Relaxed structures: P-6m2 GaSe(0001) on P4mm PbTiO3(100)

4 cells of GaSe(0001) on 3 of PbTiO3(100), with [1-210] along [010]; the film is strained by +3.6% and −4.8% in the plane and +0.4% along its normal. The learned potential PET-MAD placed the film on the substrate, for up to three pairs of terminations. DFT then relaxed up to 6 Å on each side of the interface, with the rest of the substrate held and the rest of the film rigid, and the same atoms of each slab alone.

The interface (32 Ga, 45 O, 15 Pb, 32 Se and 15 Ti atoms), relaxed in r2SCAN+rVV10:
139
Lattice="3.8953 0 0 0 12.3988 0 0 0 64" pbc="T T F"
O 0.003 2.51 7.115
O 0.003 6.643 7.115
O 0.003 10.776 7.115
O 1.948 0.468 7.225
O 1.948 4.601 7.225
O 1.948 8.734 7.225
Ti 1.946 2.236 7.303
Ti 1.946 6.369 7.303
Ti 1.946 10.502 7.303
Pb 0 0.076 8.968
Pb 0 4.209 8.968
Pb 0 8.342 8.968
O 1.948 2.512 9.113
O 1.948 6.645 9.113
O 1.948 10.778 9.113
O 1.946 0.462 11.079
Ti 1.941 2.227 11.099
O 0.001 2.549 11.076
O 1.946 4.594 11.079
Ti 1.941 6.36 11.099
O 0.001 6.682 11.076
O 1.946 8.727 11.079
Ti 1.941 10.492 11.099
O 0.001 10.815 11.076
Pb 0 0.016 13.012
O 1.948 2.542 13.012
Pb 0 4.149 13.012
O 1.948 6.676 13.012
Pb 0 8.282 13.012
O 1.948 10.808 13.012
O 1.948 0.443 14.96
Ti 1.948 2.231 14.96
O 0 2.542 14.96
O 1.948 4.576 14.96
Ti 1.948 6.364 14.96
O 0 6.676 14.96
O 1.948 8.709 14.96
Ti 1.948 10.496 14.96
O 0 10.808 14.96
Pb 0 0.016 16.907
O 1.948 2.542 16.907
Pb 0 4.149 16.907
O 1.948 6.676 16.907
Pb 0 8.282 16.907
O 1.948 10.808 16.907
O 1.948 0.443 18.855
Ti 1.948 2.231 18.855
O 0 2.542 18.855
O 1.948 4.576 18.855
Ti 1.948 6.364 18.855
O 0 6.676 18.855
O 1.948 8.709 18.855
Ti 1.948 10.496 18.855
O 0 10.808 18.855
O 1.947 2.54 20.785
Pb 0.001 4.114 20.761
O 1.947 6.704 20.783
Pb 3.895 8.271 20.759
O 1.949 10.814 20.798
Pb 0.001 12.389 20.775
O 3.894 2.557 22.734
O 1.945 4.57 22.74
O 3.894 6.711 22.747
O 1.948 0.424 22.805
Ti 1.949 2.209 22.794
Ti 1.947 6.353 22.77
O 1.949 8.7 22.802
Ti 1.95 10.485 22.81
O 0.003 10.838 22.775
O 1.945 2.608 24.63
Pb 0.002 4.019 24.568
O 1.945 6.679 24.628
Pb 3.893 8.087 24.625
Pb 0.006 12.23 24.649
O 1.953 10.831 24.665
Se 2.061 1.18 27.941
Se 0.114 10.483 27.942
Se 0.118 4.282 28.012
Se 2.063 7.387 27.956
Ga 0.113 0.207 29.121
Ga 2.065 3.281 29.145
Ga 0.115 6.429 29.139
Ga 2.063 9.517 29.118
Ga 0.115 0.211 31.557
Ga 2.063 3.306 31.569
Ga 0.116 6.414 31.568
Ga 2.063 9.514 31.555
Se 2.063 1.186 32.727
Se 0.115 4.285 32.727
Se 2.063 7.385 32.727
Se 0.115 10.485 32.727
Se 0.12 0.18 36.014
Se 2.068 3.28 36.014
Se 0.12 6.379 36.014
Se 2.068 9.479 36.014
Ga 0.119 2.301 37.179
Ga 2.067 5.401 37.179
Ga 0.119 8.5 37.179
Ga 2.067 11.6 37.179
Ga 0.12 2.302 39.609
Ga 2.067 5.401 39.609
Ga 0.12 8.501 39.609
Ga 2.067 11.601 39.609
Se 0.12 0.181 40.773
Se 2.067 3.28 40.773
Se 0.12 6.38 40.773
Se 2.067 9.48 40.773
Se 2.069 1.183 44.062
Se 0.122 4.283 44.062
Se 2.069 7.383 44.062
Se 0.122 10.482 44.062
Ga 0.121 0.207 45.229
Ga 2.068 3.306 45.229
Ga 0.121 6.406 45.229
Ga 2.068 9.506 45.229
Ga 0.116 0.209 47.659
Ga 2.064 3.309 47.659
Ga 0.116 6.409 47.659
Ga 2.064 9.508 47.659
Se 2.063 1.186 48.825
Se 0.115 4.285 48.825
Se 2.063 7.385 48.825
Se 0.115 10.485 48.825
Se 0.12 0.18 52.112
Se 2.068 3.28 52.112
Se 0.12 6.379 52.112
Se 2.068 9.479 52.112
Ga 0.12 2.304 53.278
Ga 2.068 5.404 53.278
Ga 0.12 8.504 53.278
Ga 2.068 11.603 53.278
Ga 0.121 2.305 55.716
Ga 2.069 5.405 55.716
Ga 0.121 8.505 55.716
Ga 2.069 11.604 55.716
Se 0.122 0.182 56.884
Se 2.07 3.282 56.884
Se 0.122 6.381 56.884
Se 2.07 9.481 56.884

The strained slab of P-6m2 GaSe(0001) alone (32 Ga and 32 Se atoms), relaxed in r2SCAN+rVV10:
64
Lattice="3.8953 0 0 0 12.3988 0 0 0 43.2" pbc="T T F"
Se 2.065 1.192 7.135
Se 0.116 4.291 7.136
Se 2.066 7.39 7.137
Se 0.118 10.49 7.136
Ga 0.116 0.214 8.303
Ga 2.063 3.314 8.303
Ga 0.117 6.413 8.304
Ga 2.064 9.513 8.304
Ga 0.119 0.213 10.741
Ga 2.067 3.313 10.742
Ga 0.119 6.412 10.741
Ga 2.067 9.512 10.741
Se 2.066 1.189 11.908
Se 0.119 4.289 11.908
Se 2.066 7.388 11.908
Se 0.119 10.488 11.908
Se 0.124 0.183 15.195
Se 2.071 3.283 15.195
Se 0.124 6.383 15.195
Se 2.071 9.482 15.195
Ga 0.123 2.304 16.36
Ga 2.07 5.404 16.36
Ga 0.123 8.504 16.36
Ga 2.07 11.603 16.36
Ga 0.123 2.305 18.79
Ga 2.071 5.405 18.79
Ga 0.123 8.504 18.79
Ga 2.071 11.604 18.79
Se 0.123 0.184 19.955
Se 2.071 3.284 19.955
Se 0.123 6.383 19.955
Se 2.071 9.483 19.955
Se 2.073 1.186 23.244
Se 0.125 4.286 23.244
Se 2.073 7.386 23.244
Se 0.125 10.486 23.244
Ga 0.124 0.21 24.41
Ga 2.072 3.31 24.41
Ga 0.124 6.409 24.41
Ga 2.072 9.509 24.41
Ga 0.119 0.212 26.841
Ga 2.067 3.312 26.841
Ga 0.119 6.412 26.841
Ga 2.067 9.512 26.841
Se 2.066 1.189 28.007
Se 0.119 4.289 28.007
Se 2.066 7.388 28.007
Se 0.119 10.488 28.007
Se 0.124 0.183 31.293
Se 2.071 3.283 31.293
Se 0.124 6.383 31.293
Se 2.071 9.482 31.293
Ga 0.124 2.307 32.459
Ga 2.071 5.407 32.459
Ga 0.124 8.507 32.459
Ga 2.071 11.607 32.459
Ga 0.125 2.309 34.897
Ga 2.072 5.408 34.897
Ga 0.125 8.508 34.897
Ga 2.072 11.608 34.897
Se 0.126 0.185 36.065
Se 2.073 3.285 36.065
Se 0.126 6.385 36.065
Se 2.073 9.484 36.065

The interface (32 Ga, 45 O, 15 Pb, 32 Se and 15 Ti atoms), relaxed in r2SCAN+rVV10:
139
Lattice="3.8953 0 0 0 12.3988 0 0 0 64" pbc="T T F"
O 0.003 2.51 7.11
O 0.003 6.643 7.11
O 0.003 10.776 7.11
O 1.948 0.468 7.22
O 1.948 4.601 7.22
O 1.948 8.734 7.22
Ti 1.946 2.236 7.299
Ti 1.946 6.369 7.299
Ti 1.946 10.502 7.299
Pb 0 0.076 8.963
Pb 0 4.209 8.963
Pb 0 8.342 8.963
O 1.948 2.512 9.108
O 1.948 6.645 9.108
O 1.948 10.778 9.108
O 1.946 0.462 11.074
Ti 1.941 2.227 11.094
O 0.001 2.549 11.071
O 1.946 4.594 11.074
Ti 1.941 6.36 11.094
O 0.001 6.682 11.071
O 1.946 8.727 11.074
Ti 1.941 10.492 11.094
O 0.001 10.815 11.071
Pb 0 0.016 13.008
O 1.948 2.542 13.008
Pb 0 4.149 13.008
O 1.948 6.676 13.008
Pb 0 8.282 13.008
O 1.948 10.808 13.008
O 1.948 0.443 14.955
Ti 1.948 2.231 14.955
O 0 2.542 14.955
O 1.948 4.576 14.955
Ti 1.948 6.364 14.955
O 0 6.676 14.955
O 1.948 8.709 14.955
Ti 1.948 10.496 14.955
O 0 10.808 14.955
Pb 0 0.016 16.903
O 1.948 2.542 16.903
Pb 0 4.149 16.903
O 1.948 6.676 16.903
Pb 0 8.282 16.903
O 1.948 10.808 16.903
O 1.948 0.443 18.851
Ti 1.948 2.231 18.851
O 0 2.542 18.851
O 1.948 4.576 18.851
Ti 1.948 6.364 18.851
O 0 6.676 18.851
O 1.948 8.709 18.851
Ti 1.948 10.496 18.851
O 0 10.808 18.851
O 1.95 2.538 20.782
Pb 0.002 4.112 20.759
O 1.948 6.702 20.778
Pb 0.002 8.27 20.756
O 1.945 10.814 20.793
Pb 3.891 12.389 20.772
O 0.004 2.555 22.732
O 1.95 4.566 22.737
O 0.002 6.707 22.739
O 1.953 0.422 22.806
Ti 1.95 2.207 22.793
Ti 1.952 6.349 22.764
O 1.94 8.697 22.795
Ti 1.941 10.481 22.804
O 3.89 10.835 22.769
O 1.955 2.605 24.629
Pb 0.011 4.016 24.568
O 1.95 6.675 24.62
Pb 0.013 8.082 24.617
Pb 3.873 12.223 24.645
O 1.937 10.825 24.66
Se 1.806 1.041 27.945
Se 3.753 10.344 27.942
Se 3.748 4.141 28.014
Se 1.803 7.246 27.957
Ga 3.754 0.066 29.122
Ga 1.8 3.142 29.146
Ga 3.752 6.289 29.139
Ga 1.803 9.377 29.118
Ga 3.752 0.066 31.558
Ga 1.804 3.163 31.57
Ga 3.751 6.269 31.568
Ga 1.804 9.37 31.555
Se 1.804 1.042 32.727
Se 3.752 4.141 32.727
Se 1.804 7.241 32.727
Se 3.752 10.341 32.727
Se 3.754 2.044 36.016
Se 1.806 5.144 36.016
Se 3.754 8.243 36.016
Se 1.806 11.343 36.016
Ga 1.805 1.068 37.182
Ga 3.753 4.167 37.182
Ga 1.805 7.267 37.182
Ga 3.753 10.367 37.182
Ga 1.8 1.07 39.613
Ga 3.748 4.17 39.613
Ga 1.8 7.269 39.613
Ga 3.748 10.369 39.613
Se 3.747 2.047 40.779
Se 1.8 5.146 40.779
Se 3.747 8.246 40.779
Se 1.8 11.346 40.779
Se 1.805 1.041 44.066
Se 3.752 4.14 44.066
Se 1.805 7.24 44.066
Se 3.752 10.34 44.066
Ga 3.751 0.062 45.231
Ga 1.804 3.162 45.231
Ga 3.751 6.261 45.231
Ga 1.804 9.361 45.231
Ga 3.752 0.063 47.661
Ga 1.804 3.163 47.661
Ga 3.752 6.262 47.661
Ga 1.804 9.362 47.661
Se 1.804 1.042 48.825
Se 3.752 4.141 48.825
Se 1.804 7.241 48.825
Se 3.752 10.341 48.825
Se 3.754 2.044 52.114
Se 1.806 5.144 52.114
Se 3.754 8.243 52.114
Se 1.806 11.343 52.114
Ga 1.806 1.069 53.28
Ga 3.754 4.169 53.28
Ga 1.806 7.269 53.28
Ga 3.754 10.368 53.28
Ga 1.807 1.067 55.718
Ga 3.755 4.167 55.718
Ga 1.807 7.267 55.718
Ga 3.755 10.367 55.718
Se 3.756 2.044 56.886
Se 1.808 5.143 56.886
Se 3.756 8.243 56.886
Se 1.808 11.343 56.886

The strained slab of P-6m2 GaSe(0001) alone (32 Ga and 32 Se atoms), relaxed in r2SCAN+rVV10:
64
Lattice="3.8953 0 0 0 12.3988 0 0 0 43.2" pbc="T T F"
Se 1.803 1.046 7.135
Se 3.748 4.146 7.134
Se 1.801 7.246 7.135
Se 3.749 10.346 7.134
Ga 3.748 0.07 8.302
Ga 1.799 3.169 8.302
Ga 3.747 6.27 8.302
Ga 1.799 9.369 8.302
Ga 3.75 0.066 10.739
Ga 1.802 3.166 10.74
Ga 3.75 6.265 10.74
Ga 1.802 9.365 10.74
Se 1.802 1.042 11.907
Se 3.75 4.142 11.907
Se 1.802 7.242 11.907
Se 3.75 10.341 11.907
Se 3.752 2.045 15.197
Se 1.804 5.144 15.197
Se 3.752 8.244 15.197
Se 1.804 11.344 15.197
Ga 1.803 1.068 16.363
Ga 3.751 4.168 16.363
Ga 1.803 7.268 16.363
Ga 3.751 10.367 16.363
Ga 1.798 1.071 18.794
Ga 3.746 4.17 18.794
Ga 1.798 7.27 18.794
Ga 3.746 10.37 18.794
Se 3.746 2.047 19.959
Se 1.798 5.147 19.959
Se 3.746 8.247 19.959
Se 1.798 11.347 19.959
Se 1.803 1.041 23.246
Se 3.751 4.141 23.246
Se 1.803 7.241 23.246
Se 3.751 10.341 23.246
Ga 3.749 0.063 24.411
Ga 1.802 3.162 24.411
Ga 3.749 6.262 24.411
Ga 1.802 9.362 24.411
Ga 3.75 0.064 26.841
Ga 1.802 3.163 26.841
Ga 3.75 6.263 26.841
Ga 1.802 9.363 26.841
Se 1.802 1.042 28.006
Se 3.75 4.142 28.006
Se 1.802 7.242 28.006
Se 3.75 10.341 28.006
Se 3.752 2.045 31.295
Se 1.804 5.144 31.295
Se 3.752 8.244 31.295
Se 1.804 11.344 31.295
Ga 1.804 1.07 32.46
Ga 3.752 4.17 32.46
Ga 1.804 7.269 32.46
Ga 3.752 10.369 32.46
Ga 1.805 1.068 34.898
Ga 3.753 4.168 34.898
Ga 1.805 7.268 34.898
Ga 3.753 10.367 34.898
Se 3.754 2.044 36.066
Se 1.806 5.144 36.066
Se 3.754 8.244 36.066
Se 1.806 11.344 36.066

The interface (32 Ga, 45 O, 15 Pb, 32 Se and 15 Ti atoms), relaxed in r2SCAN+rVV10:
139
Lattice="3.8953 0 0 0 12.3988 0 0 0 64" pbc="T T F"
O 1.945 2.581 7.312
Pb 0.01 3.959 7.324
O 1.945 6.714 7.312
Pb 0.01 8.092 7.324
O 1.945 10.847 7.312
Pb 0.01 12.225 7.324
O 1.941 0.439 9.173
Ti 1.952 2.214 9.16
O 3.893 2.578 9.192
O 1.941 4.572 9.173
Ti 1.952 6.347 9.16
O 3.893 6.712 9.192
O 1.941 8.704 9.173
Ti 1.952 10.479 9.16
O 3.893 10.844 9.192
O 1.944 2.558 11.164
Pb 0.008 4.118 11.188
O 1.944 6.691 11.164
Pb 0.008 8.251 11.188
O 1.944 10.824 11.164
Pb 0.008 12.384 11.188
O 1.948 0.443 13.098
Ti 1.948 2.231 13.098
O 0 2.542 13.098
O 1.948 4.576 13.098
Ti 1.948 6.364 13.098
O 0 6.676 13.098
O 1.948 8.709 13.098
Ti 1.948 10.496 13.098
O 0 10.808 13.098
Pb 0 0.016 15.046
O 1.948 2.542 15.046
Pb 0 4.149 15.046
O 1.948 6.676 15.046
Pb 0 8.282 15.046
O 1.948 10.808 15.046
O 1.948 0.443 16.994
Ti 1.948 2.231 16.994
O 0 2.542 16.994
O 1.948 4.576 16.994
Ti 1.948 6.364 16.994
O 0 6.676 16.994
O 1.948 8.709 16.994
Ti 1.948 10.496 16.994
O 0 10.808 16.994
Pb 0 0.016 18.941
O 1.948 2.542 18.941
Pb 0 4.149 18.941
O 1.948 6.676 18.941
Pb 0 8.282 18.941
O 1.948 10.808 18.941
Ti 1.949 6.326 20.825
O 1.947 0.434 20.896
Ti 1.949 2.203 20.875
O 0 2.524 20.872
O 1.948 4.573 20.865
O 0 6.684 20.858
O 1.947 8.766 20.892
Ti 1.95 10.552 20.879
O 3.894 10.811 20.91
O 1.946 6.684 22.755
Pb 0.006 8.357 22.784
O 1.946 2.511 22.863
O 1.944 10.748 22.925
Pb 0.005 4.241 23.006
Pb 0 0.075 23.175
Ti 1.965 6.438 24.562
O 3.891 6.642 24.649
Ti 1.949 2.318 24.691
O 1.946 4.651 24.672
O 1.944 8.621 24.743
Ti 1.948 10.37 24.728
O 1.944 0.545 24.808
O 3.893 2.581 24.851
O 3.89 10.725 24.921
Se 3.868 0.421 27.742
Se 1.92 3.492 27.767
Se 3.864 6.622 27.788
Se 1.92 9.761 27.777
Ga 3.868 2.518 28.932
Ga 1.918 5.625 28.94
Ga 3.866 8.761 28.921
Ga 1.92 11.895 28.937
Ga 3.867 2.548 31.361
Ga 1.918 5.64 31.37
Ga 3.867 8.755 31.361
Ga 1.919 11.855 31.364
Se 3.866 0.424 32.528
Se 1.919 3.524 32.528
Se 3.866 6.624 32.528
Se 1.919 9.723 32.528
Se 3.871 2.518 35.815
Se 1.924 5.618 35.815
Se 3.871 8.717 35.815
Se 1.924 11.817 35.815
Ga 1.923 1.539 36.98
Ga 3.87 4.639 36.98
Ga 1.923 7.739 36.98
Ga 3.87 10.838 36.98
Ga 1.923 1.54 39.41
Ga 3.871 4.64 39.41
Ga 1.923 7.74 39.41
Ga 3.871 10.839 39.41
Se 3.871 2.519 40.575
Se 1.923 5.619 40.575
Se 3.871 8.718 40.575
Se 1.923 11.818 40.575
Se 3.873 0.422 43.864
Se 1.925 3.521 43.864
Se 3.873 6.621 43.864
Se 1.925 9.721 43.864
Ga 3.872 2.545 45.03
Ga 1.924 5.645 45.03
Ga 3.872 8.744 45.03
Ga 1.924 11.844 45.03
Ga 3.867 2.547 47.461
Ga 1.919 5.647 47.461
Ga 3.867 8.747 47.461
Ga 1.919 11.847 47.461
Se 3.866 0.424 48.627
Se 1.919 3.524 48.627
Se 3.866 6.624 48.627
Se 1.919 9.723 48.627
Se 3.871 2.518 51.913
Se 1.924 5.618 51.913
Se 3.871 8.717 51.913
Se 1.924 11.817 51.913
Ga 1.924 1.543 53.079
Ga 3.872 4.642 53.079
Ga 1.924 7.742 53.079
Ga 3.872 10.842 53.079
Ga 1.925 1.544 55.517
Ga 3.872 4.644 55.517
Ga 1.925 7.743 55.517
Ga 3.872 10.843 55.517
Se 3.873 2.52 56.685
Se 1.926 5.62 56.685
Se 3.873 8.72 56.685
Se 1.926 11.819 56.685
